Relaxed structures: Im-3m W(110) on Fm-3m K2O(110)

4 cells of W(110) on 1 of K2O(110), with [1-10] along [1-10]; the film is strained by +0.2% and +0.2% in the plane and +0.0% along its normal. The learned potential PET-MAD placed the film on the substrate, for up to three pairs of terminations. DFT then relaxed up to 6 Å on each side of the interface, with the rest of the substrate held and the rest of the film rigid, and the same atoms of each slab alone.

The interface (18 K, 9 O and 24 W atoms), relaxed in r2SCAN+rVV10:
51
Lattice="4.477 0 0 0 6.3315 0 0 0 46.08" pbc="T T F"
K 2.24 1.493 7.113
K 2.242 4.839 7.111
O 4.475 6.33 7.39
O 2.234 3.165 9.305
K 4.475 1.598 9.437
K 0.001 4.733 9.441
O 0 0 11.653
K 2.239 1.583 11.653
K 2.239 4.749 11.653
K 0 1.583 13.892
O 2.239 3.166 13.892
K 0 4.749 13.892
O 0 0 16.13
K 2.239 1.583 16.13
K 2.239 4.749 16.13
K 0 1.583 18.369
O 2.239 3.166 18.369
K 0 4.749 18.369
K 2.239 1.578 20.583
K 2.238 4.758 20.584
O 0 0.004 20.69
K 0.001 1.633 22.84
O 2.239 3.172 22.783
K 0 4.724 22.845
K 2.24 1.567 25.05
K 2.24 4.745 25.057
O 0.002 0.004 25.518
W 0.003 0.007 27.4
W 2.241 1.611 28.042
W 0.003 3.175 27.986
W 2.241 4.741 28.044
W 2.241 0.01 30.118
W 2.241 3.175 30.14
W 0.003 1.588 30.152
W 0.003 4.764 30.152
W 0.003 0.01 32.359
W 2.241 1.593 32.375
W 0.003 3.176 32.367
W 2.241 4.759 32.375
W 2.242 0.01 34.602
W 0.003 1.593 34.602
W 2.242 3.176 34.602
W 0.003 4.759 34.602
W 0.003 0.009 36.826
W 2.241 1.591 36.826
W 0.003 3.174 36.826
W 2.241 4.757 36.826
W 2.239 0.008 38.975
W 0 1.591 38.975
W 2.239 3.174 38.975
W 0 4.757 38.975

The slab of Fm-3m K2O(110) alone (18 K and 9 O atoms), relaxed in r2SCAN+rVV10:
27
Lattice="4.477 0 0 0 6.3315 0 0 0 32" pbc="T T F"
K 2.24 1.493 6.992
K 2.242 4.839 6.99
O 4.475 6.33 7.269
O 2.234 3.165 9.183
K 4.475 1.598 9.316
K 0.001 4.733 9.32
O 0 0 11.532
K 2.239 1.583 11.532
K 2.239 4.749 11.532
K 0 1.583 13.77
O 2.239 3.166 13.77
K 0 4.749 13.77
O 0 0 16.009
K 2.239 1.583 16.009
K 2.239 4.749 16.009
K 0 1.583 18.247
O 2.239 3.166 18.247
K 0 4.749 18.247
O 0 6.33 20.429
K 2.241 1.576 20.486
K 2.238 4.747 20.481
K 0 1.6 22.682
K 0.003 4.73 22.673
O 2.237 3.163 22.834
O 0.004 6.326 24.72
K 2.246 1.484 25.01
K 2.247 4.834 25.007

The strained slab of Im-3m W(110) alone (24 W atoms), relaxed in r2SCAN+rVV10:
24
Lattice="4.477 0 0 0 6.3315 0 0 0 24" pbc="T T F"
W 0.006 0.015 6.493
W 2.244 1.598 6.493
W 0.006 3.181 6.493
W 2.245 4.764 6.493
W 2.244 0.016 8.649
W 0.006 1.599 8.649
W 2.244 3.182 8.649
W 0.006 4.764 8.649
W 0.006 0.016 10.885
W 2.244 1.599 10.885
W 0.006 3.182 10.885
W 2.244 4.765 10.885
W 2.245 0.016 13.118
W 0.006 1.599 13.118
W 2.245 3.182 13.118
W 0.006 4.765 13.118
W 0.006 0.015 15.343
W 2.245 1.598 15.343
W 0.006 3.18 15.343
W 2.245 4.763 15.343
W 2.242 0.015 17.491
W 0.003 1.597 17.491
W 2.242 3.18 17.491
W 0.003 4.763 17.491
